Relaxed structures from a DFT study of interstitial Pt at the intrinsic stacking fault on (111) in Ge (Fd-3m)

They can include metastable forms, forms that only their symmetry keeps from distorting, and reference structures, such as a clean host or a free molecule. Many lattices were held, and may come from another functional. Learned potentials proposed many of the starting structures, and made any amorphous part.

A periodic cell with the fault and a point defect at one site (192 Ge and 1 Pt atoms), relaxed in r2SCAN:
193
Lattice="12.0491 -6.9566 0 0 13.9131 0 0 0 26.2725" pbc="T T T"
Ge 6.023 -3.478 2.437
Ge 10.04 -3.478 2.436
Ge 0.002 0.001 2.434
Ge 4.015 0 2.439
Ge 8.029 0.001 2.434
Ge 12.048 -0.001 2.437
Ge 2.008 3.478 2.439
Ge 6.023 3.478 2.439
Ge 10.039 3.478 2.437
Ge 4.015 6.953 2.434
Ge 8.032 6.956 2.437
Ge 2.008 10.435 2.437
Ge 10.036 -1.157 3.25
Ge 10.044 5.799 3.25
Ge 8.032 -4.638 3.251
Ge 2.008 -1.159 3.256
Ge 6.024 -1.159 3.256
Ge 0 2.319 3.256
Ge 4.016 2.319 3.258
Ge 8.032 2.319 3.257
Ge 2.008 5.797 3.256
Ge 6.023 5.797 3.257
Ge 0 9.276 3.251
Ge 4.016 9.271 3.25
Ge 8.032 -4.638 5.707
Ge 2.008 -1.159 5.715
Ge 6.023 -1.159 5.715
Ge 10.032 -1.155 5.706
Ge 0 2.319 5.715
Ge 4.016 2.319 5.715
Ge 8.032 2.319 5.716
Ge 2.007 5.796 5.715
Ge 6.024 5.797 5.716
Ge 10.048 5.801 5.706
Ge 0 9.275 5.707
Ge 4.016 9.266 5.706
Ge 10.039 -5.794 6.529
Ge 8.031 -2.322 6.53
Ge 12.039 -2.314 6.516
Ge 2.01 1.161 6.538
Ge 6.023 1.16 6.538
Ge 10.043 1.163 6.53
Ge 4.016 4.636 6.538
Ge 8.042 4.643 6.517
Ge 2.005 8.116 6.53
Ge 6.028 8.117 6.53
Ge 0.001 11.591 6.53
Ge 4.016 11.583 6.517
Ge 10.035 -5.792 8.986
Ge 8.03 -2.327 8.987
Ge 12.031 -2.31 8.967
Ge 2.018 1.166 8.997
Ge 6.013 1.165 8.997
Ge 10.046 1.164 8.987
Ge 4.016 4.625 8.997
Ge 8.05 4.647 8.968
Ge 2 8.117 8.987
Ge 6.031 8.118 8.987
Ge 0.001 11.586 8.986
Ge 4.015 11.574 8.967
Ge 10.041 -3.475 9.816
Ge 0.001 0 9.779
Ge 4.017 -0.033 9.799
Ge 8.033 0 9.78
Ge 12.047 -0.003 9.816
Ge 1.98 3.495 9.799
Ge 6.052 3.494 9.798
Ge 10.04 3.481 9.817
Ge 4.016 6.956 9.78
Ge 8.035 6.955 9.817
Ge 2.011 10.433 9.817
Ge 6.021 10.434 9.816
Ge 8.092 -0.027 12.244
Ge 12 6.928 12.244
Ge 4.023 7.02 12.245
Ge 6.028 -3.477 12.296
Ge 10.03 -3.483 12.296
Ge 4.022 -0.14 12.253
Ge 6.14 3.544 12.252
Ge 10.046 3.478 12.296
Ge 1.89 3.554 12.253
Ge 0.003 6.959 12.296
Ge 8.035 6.963 12.296
Ge 1.999 10.428 12.296
Pt 4.013 2.316 12.708
Ge 8.03 -2.321 13.118
Ge 10.052 1.165 13.118
Ge 12.047 4.632 13.119
Ge 2.005 8.114 13.119
Ge 6.034 8.123 13.119
Ge 10.035 8.117 13.119
Ge 11.99 -2.292 13.17
Ge 1.89 1.093 13.164
Ge 6.143 1.085 13.16
Ge 8.081 4.666 13.17
Ge 4.01 4.776 13.161
Ge 4.01 11.53 13.17
Ge 4.017 -2.318 15.635
Ge 8.035 -2.316 15.597
Ge 1.98 1.144 15.617
Ge 6.053 1.144 15.614
Ge 10.041 1.157 15.597
Ge 0 4.639 15.635
Ge 8.032 4.638 15.635
Ge 12.046 4.64 15.598
Ge 4.016 4.671 15.615
Ge 2.011 8.117 15.598
Ge 6.022 8.118 15.598
Ge 10.041 8.113 15.598
Ge 6.033 -3.479 16.428
Ge 10.036 -3.483 16.427
Ge 4.018 0.013 16.417
Ge 8.051 -0.009 16.447
Ge 2.019 3.474 16.418
Ge 6.014 3.473 16.417
Ge 10.047 3.474 16.428
Ge 12.033 6.948 16.448
Ge 0.003 6.966 16.428
Ge 4.017 6.977 16.447
Ge 8.031 6.965 16.428
Ge 2.002 10.434 16.428
Ge 6.027 -3.478 18.884
Ge 10.037 -3.481 18.884
Ge 4.016 0.003 18.876
Ge 8.042 -0.005 18.897
Ge 2.009 3.478 18.876
Ge 6.021 3.477 18.876
Ge 10.042 3.476 18.884
Ge 0 6.96 18.884
Ge 4.016 6.968 18.898
Ge 8.03 6.959 18.885
Ge 12.038 6.951 18.898
Ge 2.003 10.435 18.884
Ge 8.032 -4.638 19.707
Ge 2.008 -1.158 19.699
Ge 6.024 -1.158 19.699
Ge 10.048 -1.164 19.708
Ge 0 2.319 19.699
Ge 4.016 2.32 19.699
Ge 8.032 2.319 19.699
Ge 2.008 5.798 19.699
Ge 6.024 5.797 19.699
Ge 10.033 5.793 19.709
Ge -0.001 9.276 19.707
Ge 4.016 9.285 19.708
Ge 8.031 -4.638 22.163
Ge 2.007 -1.159 22.158
Ge 6.023 -1.159 22.158
Ge 10.043 -1.162 22.164
Ge -0.001 2.319 22.158
Ge 4.015 2.319 22.157
Ge 8.031 2.319 22.158
Ge 12.048 2.319 22.163
Ge 2.007 5.797 22.158
Ge 6.023 5.796 22.158
Ge 10.036 5.795 22.165
Ge 4.015 9.28 22.164
Ge 10.041 -5.797 22.977
Ge 4.016 -2.315 22.98
Ge 8.032 -2.318 22.977
Ge 2.008 1.16 22.975
Ge 6.023 1.16 22.975
Ge 10.039 1.159 22.977
Ge 0.002 4.636 22.98
Ge 4.016 4.637 22.975
Ge 8.029 4.636 22.981
Ge 2.008 8.116 22.977
Ge 6.023 8.116 22.978
Ge -0.001 11.595 22.977
Ge 10.04 -5.798 25.435
Ge 4.015 -2.317 25.436
Ge 8.031 -2.319 25.434
Ge 2.008 1.16 25.433
Ge 6.022 1.16 25.433
Ge 10.039 1.159 25.435
Ge 0 4.636 25.436
Ge 4.015 4.636 25.433
Ge 8.03 4.636 25.437
Ge 12.048 4.638 25.435
Ge 2.007 8.115 25.435
Ge 6.023 8.115 25.435
Ge 0.001 0.001 26.25
Ge 6.023 -3.478 26.252
Ge 10.04 -3.478 26.251
Ge 4.015 0.001 26.253
Ge 8.03 0.001 26.25
Ge 2.008 3.478 26.253
Ge 6.023 3.478 26.254
Ge 10.04 3.478 26.252
Ge -0.001 6.956 26.252
Ge 4.015 6.955 26.25
Ge 8.032 6.956 26.252
Ge 2.008 10.435 26.252

A periodic cell with the fault and a point defect at one site (192 Ge and 1 Pt atoms), relaxed in r2SCAN:
193
Lattice="12.0491 -6.9566 0 0 13.9131 0 0 0 26.2725" pbc="T T T"
Ge 6.027 -3.48 2.438
Ge 10.044 -3.48 2.44
Ge 0.002 -0.001 2.44
Ge 4.016 0 2.436
Ge 8.035 -0.002 2.438
Ge 2.01 3.476 2.44
Ge 6.026 3.477 2.438
Ge 10.044 3.477 2.438
Ge 0.002 6.952 2.435
Ge 4.018 6.954 2.438
Ge 8.038 6.956 2.435
Ge 2.01 10.433 2.438
Ge 8.036 -4.639 3.258
Ge 2.011 -1.16 3.258
Ge 6.024 -1.158 3.251
Ge 10.044 -1.161 3.258
Ge 0.003 2.318 3.259
Ge 4.019 2.317 3.258
Ge 8.036 2.318 3.252
Ge 2.011 5.796 3.258
Ge 6.031 5.798 3.251
Ge 10.044 5.797 3.258
Ge 0.003 9.27 3.251
Ge 4.019 9.274 3.252
Ge 8.036 -4.64 5.717
Ge 2.01 -1.161 5.717
Ge 6.02 -1.156 5.707
Ge 10.043 -1.162 5.717
Ge 0.003 2.317 5.717
Ge 4.019 2.317 5.716
Ge 8.036 2.317 5.709
Ge 2.01 5.795 5.717
Ge 6.034 5.8 5.707
Ge 10.044 5.797 5.717
Ge 0.003 9.265 5.707
Ge 4.019 9.274 5.709
Ge 10.046 -5.797 6.54
Ge 8.026 -2.315 6.518
Ge 2.01 1.159 6.539
Ge 6.03 1.161 6.531
Ge 10.041 1.158 6.531
Ge 0.003 4.634 6.539
Ge 4.029 4.642 6.518
Ge 8.037 4.634 6.53
Ge 2.015 8.115 6.531
Ge 6.026 8.117 6.531
Ge 0.003 11.582 6.518
Ge 4.018 11.59 6.531
Ge 10.054 -5.793 8.999
Ge 8.017 -2.312 8.969
Ge 1.999 1.164 8.998
Ge 6.032 1.163 8.988
Ge 10.035 1.16 8.988
Ge 0.001 4.624 8.998
Ge 4.035 4.645 8.968
Ge 8.036 4.628 8.987
Ge 2.017 8.116 8.988
Ge 6.02 8.119 8.988
Ge 0.001 11.572 8.968
Ge 4.016 11.585 8.988
Ge 6.027 -3.477 9.817
Ge 10.016 -3.463 9.801
Ge 4.019 -0.001 9.78
Ge 8.033 -0.004 9.817
Ge 2.037 3.493 9.799
Ge 6.026 3.48 9.817
Ge 10.045 3.476 9.818
Ge 0.003 6.955 9.782
Ge 4.021 6.953 9.817
Ge 8.036 6.955 9.78
Ge 2.007 10.433 9.817
Ge 0.003 13.878 9.799
Ge 4.079 -0.027 12.245
Ge 7.986 6.927 12.245
Ge 0.009 7.019 12.246
Ge 9.929 -3.401 12.255
Ge 8.038 0.001 12.296
Ge 2.122 3.545 12.253
Ge 6.032 3.477 12.296
Ge 10.033 3.469 12.297
Ge 4.02 6.961 12.296
Ge 2.013 10.436 12.297
Ge 6.016 10.428 12.297
Ge 0.009 13.769 12.252
Pt 0.003 2.306 12.709
Ge 6.039 1.164 13.119
Ge 10.04 1.156 13.12
Ge 8.033 4.631 13.12
Ge 2.02 8.122 13.12
Ge 6.02 8.115 13.12
Ge 4.015 11.591 13.119
Ge 7.976 -2.293 13.171
Ge 12.045 -2.184 13.161
Ge 2.13 1.082 13.163
Ge 12.044 4.572 13.172
Ge 4.066 4.664 13.171
Ge 9.923 8.053 13.166
Ge 4.02 -2.317 15.599
Ge 8.034 -2.32 15.635
Ge 2.039 1.141 15.616
Ge 6.026 1.155 15.599
Ge 10.046 1.159 15.599
Ge 4.018 4.636 15.636
Ge 8.032 4.638 15.599
Ge 0.001 4.668 15.616
Ge 2.007 8.116 15.599
Ge 6.027 8.111 15.599
Ge 10.013 8.099 15.619
Ge 0.001 11.594 15.637
Ge 10.053 -3.485 16.419
Ge 0.002 0.013 16.418
Ge 4.036 -0.011 16.448
Ge 8.037 0.006 16.428
Ge 2.001 3.471 16.418
Ge 6.033 3.471 16.429
Ge 10.036 3.475 16.429
Ge 8.017 6.945 16.449
Ge 0.003 6.974 16.447
Ge 4.017 6.963 16.429
Ge 2.018 10.432 16.428
Ge 6.021 10.429 16.428
Ge 10.044 -3.48 18.878
Ge 0.002 0.001 18.877
Ge 4.028 -0.006 18.899
Ge 8.036 0.002 18.885
Ge 2.007 3.476 18.877
Ge 6.028 3.474 18.885
Ge 10.039 3.476 18.886
Ge 8.024 6.95 18.899
Ge 0.002 6.966 18.898
Ge 4.016 6.958 18.886
Ge 2.013 10.434 18.885
Ge 6.024 10.431 18.885
Ge 8.035 -4.639 19.7
Ge 2.011 -1.159 19.7
Ge 6.034 -1.165 19.709
Ge 10.043 -1.161 19.7
Ge 0.002 2.318 19.7
Ge 4.017 2.318 19.699
Ge 8.034 2.318 19.707
Ge 2.01 5.795 19.699
Ge 6.019 5.792 19.709
Ge 10.043 5.797 19.699
Ge 0.002 9.283 19.708
Ge 4.018 9.274 19.707
Ge 8.035 -4.639 22.159
Ge 2.009 -1.16 22.159
Ge 6.03 -1.163 22.165
Ge 10.042 -1.161 22.159
Ge 0.001 2.318 22.158
Ge 4.017 2.318 22.158
Ge 8.034 2.317 22.164
Ge 2.01 5.795 22.158
Ge 6.022 5.794 22.165
Ge 10.043 5.796 22.158
Ge 0.001 9.278 22.165
Ge 4.018 9.274 22.164
Ge 10.043 -5.798 22.976
Ge 4.018 -2.319 22.978
Ge 8.038 -2.321 22.981
Ge 2.009 1.159 22.976
Ge 6.026 1.158 22.978
Ge 10.043 1.158 22.978
Ge 0.002 4.636 22.976
Ge 4.016 4.635 22.981
Ge 8.035 4.637 22.978
Ge 2.01 8.115 22.978
Ge 6.027 8.115 22.978
Ge 0.002 11.596 22.981
Ge 10.044 -5.798 25.434
Ge 4.018 -2.32 25.436
Ge 8.036 -2.321 25.438
Ge 2.009 1.158 25.434
Ge 6.025 1.158 25.435
Ge 10.043 1.158 25.436
Ge 0.002 4.635 25.434
Ge 4.016 4.635 25.437
Ge 8.035 4.637 25.436
Ge 2.01 8.114 25.435
Ge 6.027 8.114 25.435
Ge 0.002 11.594 25.437
Ge 6.027 -3.479 26.253
Ge 10.044 -3.48 26.255
Ge 0.002 0 26.255
Ge 4.017 -0.001 26.251
Ge 8.035 -0.001 26.253
Ge 2.01 3.476 26.255
Ge 6.027 3.477 26.253
Ge 10.044 3.478 26.253
Ge 0.002 6.954 26.251
Ge 4.018 6.955 26.253
Ge 8.037 6.956 26.251
Ge 2.01 10.434 26.253

A periodic cell with the fault and a point defect at one site (192 Ge and 1 Pt atoms), relaxed in r2SCAN:
193
Lattice="12.0491 -6.9566 0 0 13.9131 0 0 0 26.2725" pbc="T T T"
Ge 6.025 -3.476 2.442
Ge 10.043 -3.478 2.442
Ge 0.001 0.001 2.44
Ge 4.016 0.003 2.442
Ge 8.032 0.001 2.44
Ge 2.01 3.478 2.442
Ge 6.024 3.478 2.442
Ge 10.04 3.478 2.442
Ge 0.001 6.956 2.442
Ge 4.017 6.956 2.44
Ge 8.032 6.957 2.442
Ge 2.009 10.437 2.443
Ge 8.034 -4.636 3.255
Ge 2.01 -1.157 3.26
Ge 6.025 -1.157 3.26
Ge 10.042 -1.158 3.258
Ge 0.002 2.32 3.26
Ge 4.017 2.32 3.262
Ge 8.032 2.32 3.26
Ge 2.01 5.797 3.26
Ge 6.025 5.797 3.26
Ge 10.041 5.798 3.258
Ge 0.001 9.276 3.255
Ge 4.017 9.277 3.258
Ge 8.033 -4.638 5.709
Ge 2.009 -1.158 5.718
Ge 6.024 -1.158 5.718
Ge 10.042 -1.16 5.716
Ge 0.001 2.319 5.718
Ge 4.016 2.319 5.72
Ge 8.031 2.319 5.718
Ge 2.009 5.796 5.718
Ge 6.024 5.796 5.718
Ge 10.04 5.797 5.716
Ge 0 9.275 5.709
Ge 4.016 9.276 5.716
Ge 10.04 -5.796 6.527
Ge 4.017 -2.318 6.537
Ge 8.033 -2.321 6.527
Ge 2.009 1.16 6.538
Ge 6.025 1.16 6.538
Ge 10.043 1.161 6.527
Ge 0.001 4.638 6.537
Ge 4.017 4.638 6.538
Ge 8.033 4.638 6.538
Ge 2.007 8.117 6.527
Ge 6.027 8.117 6.527
Ge 0.001 11.592 6.527
Ge 4.015 -2.319 8.995
Ge 8.033 -2.324 8.98
Ge 2.006 1.157 8.994
Ge 6.024 1.157 8.994
Ge 10.044 1.159 8.98
Ge 0 4.636 8.995
Ge 4.015 4.638 8.994
Ge 8.03 4.636 8.995
Ge 12.046 4.632 8.98
Ge 2.004 8.118 8.98
Ge 6.026 8.118 8.98
Ge 10.035 8.115 8.98
Ge 6.027 -3.48 9.809
Ge 10.038 -3.482 9.809
Ge 4.016 0 9.819
Ge 8.041 -0.006 9.794
Ge 2.009 3.477 9.819
Ge 6.023 3.476 9.82
Ge 10.042 3.474 9.809
Ge 12.039 6.95 9.793
Ge 0.001 6.959 9.809
Ge 4.016 6.966 9.794
Ge 8.03 6.959 9.809
Ge 2.004 10.433 9.809
Ge 6.033 -3.481 12.285
Ge 10.034 -3.486 12.285
Ge 4.016 0.01 12.297
Ge 8.051 -0.011 12.262
Ge 2.017 3.472 12.296
Ge 6.015 3.472 12.297
Ge 10.046 3.471 12.285
Ge 12.029 6.945 12.262
Ge 0.002 6.965 12.285
Ge 4.016 6.977 12.263
Ge 8.029 6.964 12.285
Ge 1.999 10.432 12.285
Ge 8.034 -2.317 13.118
Ge 12.046 -2.32 13.079
Ge 1.975 1.14 13.097
Ge 6.053 1.14 13.099
Ge 10.039 1.154 13.119
Ge 8.032 4.637 13.081
Ge 12.044 4.639 13.118
Ge 4.015 4.671 13.1
Ge 2.011 8.115 13.118
Ge 6.019 8.116 13.119
Ge 10.04 8.11 13.118
Ge 4.015 11.592 13.079
Ge 11.993 -2.292 15.542
Ge 1.885 1.09 15.549
Ge 8.079 4.664 15.544
Ge 4.011 11.532 15.542
Ge 8.032 -2.321 15.598
Ge 6.146 1.083 15.553
Ge 10.053 1.164 15.599
Ge 12.046 4.631 15.598
Ge 4.011 4.78 15.553
Ge 2.006 8.116 15.598
Ge 6.035 8.124 15.599
Ge 10.034 8.116 15.598
Pt 4.009 2.313 15.953
Ge 6.029 -3.475 16.417
Ge 10.033 -3.483 16.416
Ge 4.024 -0.136 16.448
Ge 6.133 3.541 16.448
Ge 10.044 3.476 16.418
Ge 1.895 3.552 16.447
Ge 0.005 6.959 16.417
Ge 8.033 6.961 16.418
Ge 2 10.43 16.417
Ge 8.094 -0.027 16.473
Ge 11.997 6.926 16.474
Ge 4.023 7.023 16.473
Ge 10.037 -3.478 18.878
Ge 0 0.001 18.922
Ge 4.016 -0.03 18.894
Ge 8.032 0.001 18.921
Ge 12.047 0 18.878
Ge 1.982 3.494 18.893
Ge 6.047 3.492 18.894
Ge 10.041 3.479 18.879
Ge 4.016 6.956 18.921
Ge 8.034 6.957 18.879
Ge 2.007 10.432 18.878
Ge 6.023 10.433 18.877
Ge 8.031 -4.638 19.696
Ge 12.039 -4.63 19.72
Ge 6.024 -1.171 19.721
Ge 10.046 -1.163 19.71
Ge 4.015 2.318 19.654
Ge 8.041 2.325 19.721
Ge 1.998 5.803 19.721
Ge 6.034 5.802 19.721
Ge 10.035 5.794 19.71
Ge -0.001 9.275 19.696
Ge 4.016 9.282 19.71
Ge 2.009 12.742 19.72
Ge 4.015 2.319 22.127
Ge 8.031 -4.637 22.158
Ge 12.043 -4.638 22.174
Ge 6.029 -1.163 22.175
Ge 10.045 -1.162 22.168
Ge 8.037 2.318 22.175
Ge 12.048 2.319 22.159
Ge 2.007 5.804 22.175
Ge 6.025 5.803 22.175
Ge 10.035 5.795 22.169
Ge 4.015 9.282 22.168
Ge 2.003 12.75 22.175
Ge 4.017 -2.315 22.989
Ge 8.037 -2.321 22.986
Ge 2.012 1.163 22.974
Ge 6.019 1.163 22.974
Ge 10.045 1.158 22.986
Ge 0.002 4.638 22.989
Ge 4.016 4.633 22.974
Ge 8.031 4.638 22.99
Ge 12.044 4.635 22.985
Ge 2.008 8.123 22.986
Ge 6.024 8.122 22.986
Ge 10.035 8.115 22.985
Ge 4.016 -2.316 25.444
Ge 8.035 -2.32 25.442
Ge 2.01 1.162 25.433
Ge 6.022 1.162 25.433
Ge 10.043 1.159 25.442
Ge 0.001 4.638 25.444
Ge 4.016 4.636 25.433
Ge 8.031 4.638 25.444
Ge 12.046 4.637 25.442
Ge 2.008 8.12 25.442
Ge 6.024 8.12 25.442
Ge 10.038 8.116 25.442
Ge 6.025 -3.475 26.259
Ge 10.043 -3.478 26.259
Ge 0.001 0.002 26.254
Ge 4.016 0.004 26.257
Ge 8.032 0.002 26.254
Ge 2.01 3.479 26.257
Ge 6.023 3.479 26.257
Ge 10.04 3.478 26.259
Ge 0.002 6.957 26.259
Ge 4.017 6.957 26.254
Ge 8.031 6.958 26.259
Ge 2.008 10.438 26.259

A periodic cell with the fault and a point defect at one site (192 Ge and 1 Pt atoms), relaxed in r2SCAN:
193
Lattice="12.0491 -6.9566 0 0 13.9131 0 0 0 26.2725" pbc="T T T"
Ge 6.025 -3.48 2.44
Ge 10.04 -3.478 2.44
Ge 0.002 0.001 2.434
Ge 4.017 -0.001 2.437
Ge 8.031 0.001 2.434
Ge 2.007 3.479 2.437
Ge 6.026 3.479 2.438
Ge 10.043 3.479 2.44
Ge -0.001 6.958 2.44
Ge 4.017 6.954 2.434
Ge 8.035 6.957 2.44
Ge 2.008 10.433 2.44
Ge 8.034 -4.637 3.261
Ge 2.009 -1.161 3.252
Ge 6.026 -1.161 3.252
Ge 10.037 -1.157 3.252
Ge -0.001 2.32 3.252
Ge 4.017 2.319 3.252
Ge 8.036 2.32 3.252
Ge 2.008 5.799 3.252
Ge 6.027 5.799 3.252
Ge 10.046 5.8 3.252
Ge 0.001 9.276 3.261
Ge 4.017 9.271 3.251
Ge 8.033 -4.637 5.721
Ge 12.046 -4.636 5.708
Ge 6.025 -1.163 5.708
Ge 10.033 -1.154 5.707
Ge 4.017 2.319 5.71
Ge 8.037 2.321 5.708
Ge 2.005 5.799 5.708
Ge 6.029 5.8 5.708
Ge 10.049 5.802 5.708
Ge 0 9.276 5.721
Ge 4.017 9.266 5.707
Ge 2.008 12.75 5.708
Ge 10.044 -5.796 6.536
Ge 8.032 -2.316 6.536
Ge 12.04 -2.313 6.513
Ge 2.005 1.158 6.515
Ge 6.03 1.158 6.515
Ge 10.04 1.161 6.536
Ge 4.017 4.644 6.515
Ge 8.043 4.644 6.515
Ge 2.009 8.114 6.536
Ge 6.025 8.115 6.535
Ge 0.002 11.597 6.536
Ge 4.017 11.583 6.513
Ge 10.042 -5.796 8.995
Ge 8.03 -2.316 8.995
Ge 12.034 -2.311 8.963
Ge 2.002 1.157 8.964
Ge 6.029 1.157 8.964
Ge 10.038 1.16 8.995
Ge 4.016 4.644 8.963
Ge 8.045 4.646 8.965
Ge 2.008 8.114 8.995
Ge 6.022 8.114 8.994
Ge 0.001 11.597 8.995
Ge 4.015 11.578 8.963
Ge 4.017 -0.012 9.744
Ge 1.997 3.486 9.745
Ge 6.034 3.484 9.748
Ge 6.022 -3.478 9.812
Ge 10.041 -3.475 9.813
Ge 0.005 0.004 9.823
Ge 8.028 0.004 9.822
Ge 12.047 -0.001 9.812
Ge 10.04 3.481 9.813
Ge 4.016 6.951 9.822
Ge 8.034 6.956 9.813
Ge 2.009 10.434 9.813
Ge 4.016 -0.039 12.208
Ge 1.974 3.499 12.209
Ge 6.054 3.496 12.213
Ge 10.037 -3.472 12.29
Ge 8.039 -0.001 12.308
Ge 12.044 -0.001 12.29
Ge 10.041 3.484 12.29
Ge 4.017 6.964 12.308
Ge 8.037 6.955 12.29
Ge 12.043 6.954 12.309
Ge 2.01 10.43 12.29
Ge 6.02 10.432 12.29
Ge 10.035 -5.789 13.12
Ge 8.025 -2.324 13.12
Ge 12.041 -2.317 13.117
Ge 2.041 1.179 13.062
Ge 5.988 1.176 13.066
Ge 10.044 1.168 13.12
Ge 4.012 4.6 13.067
Ge 8.035 4.64 13.118
Ge 1.999 8.114 13.12
Ge 6.032 8.116 13.12
Ge 0.003 11.587 13.12
Ge 4.013 11.588 13.117
Pt 4.004 2.311 14.356
Ge 10.034 -5.79 15.596
Ge 8.027 -2.325 15.596
Ge 12.042 -2.317 15.598
Ge 10.044 1.166 15.596
Ge 8.036 4.641 15.598
Ge 1.999 8.116 15.596
Ge 6.031 8.117 15.596
Ge 0.001 11.586 15.596
Ge 4.014 11.588 15.598
Ge 2.038 1.177 15.661
Ge 5.99 1.176 15.655
Ge 4.013 4.601 15.654
Ge 10.038 -3.475 16.423
Ge 8.041 -0.003 16.407
Ge 12.046 -0.001 16.422
Ge 10.041 3.481 16.424
Ge 4.016 6.967 16.407
Ge 8.035 6.957 16.423
Ge 12.039 6.952 16.406
Ge 2.009 10.432 16.423
Ge 6.022 10.434 16.422
Ge 4.016 -0.039 16.502
Ge 1.974 3.498 16.501
Ge 6.056 3.497 16.497
Ge 10.038 -3.478 18.882
Ge 0.003 0.002 18.873
Ge 4.015 -0.017 18.946
Ge 8.026 0.002 18.873
Ge 12.046 -0.001 18.881
Ge 1.993 3.486 18.945
Ge 6.035 3.485 18.942
Ge 10.039 3.479 18.882
Ge 4.014 6.951 18.873
Ge 8.032 6.955 18.882
Ge 2.007 10.433 18.882
Ge 6.021 10.433 18.881
Ge 8.031 -4.638 19.697
Ge 12.036 -4.644 19.72
Ge 6.035 -1.167 19.72
Ge 10.037 -1.158 19.697
Ge 4.015 2.318 19.721
Ge 8.042 2.313 19.719
Ge 12.047 2.318 19.697
Ge 2.006 5.81 19.72
Ge 6.024 5.809 19.719
Ge 10.042 5.799 19.697
Ge 4.015 9.272 19.696
Ge 1.996 12.746 19.72
Ge 12.039 -4.643 22.173
Ge 6.032 -1.165 22.174
Ge 10.039 -1.16 22.159
Ge 4.015 2.318 22.173
Ge 8.039 2.314 22.173
Ge 12.048 2.318 22.158
Ge 2.007 5.806 22.173
Ge 6.023 5.806 22.173
Ge 10.041 5.797 22.159
Ge 4.015 9.274 22.158
Ge 8.031 9.274 22.158
Ge 1.998 12.748 22.173
Ge 8.038 -2.323 22.985
Ge 2.005 1.157 22.983
Ge 6.026 1.158 22.983
Ge 10.046 1.156 22.985
Ge -0.001 4.638 22.978
Ge 4.016 4.64 22.983
Ge 8.033 4.638 22.978
Ge 12.043 4.633 22.985
Ge 2.007 8.123 22.985
Ge 6.024 8.122 22.985
Ge 10.034 8.113 22.985
Ge 4.016 11.593 22.978
Ge 8.035 -2.321 25.44
Ge 12.047 -2.319 25.436
Ge 2.007 1.159 25.438
Ge 6.025 1.159 25.438
Ge 10.044 1.158 25.44
Ge 4.016 4.638 25.438
Ge 8.034 4.638 25.437
Ge 12.046 4.635 25.44
Ge 2.007 8.119 25.44
Ge 6.025 8.119 25.44
Ge 10.037 8.114 25.441
Ge 4.016 11.592 25.436
Ge 6.026 -3.477 26.256
Ge 10.042 -3.48 26.257
Ge -0.001 -0.001 26.252
Ge 4.017 -0.001 26.253
Ge 8.034 -0.001 26.252
Ge 2.008 3.479 26.253
Ge 6.025 3.479 26.253
Ge 10.041 3.477 26.257
Ge 0.002 6.957 26.256
Ge 4.017 6.957 26.252
Ge 8.032 6.956 26.257
Ge 2.008 10.436 26.256
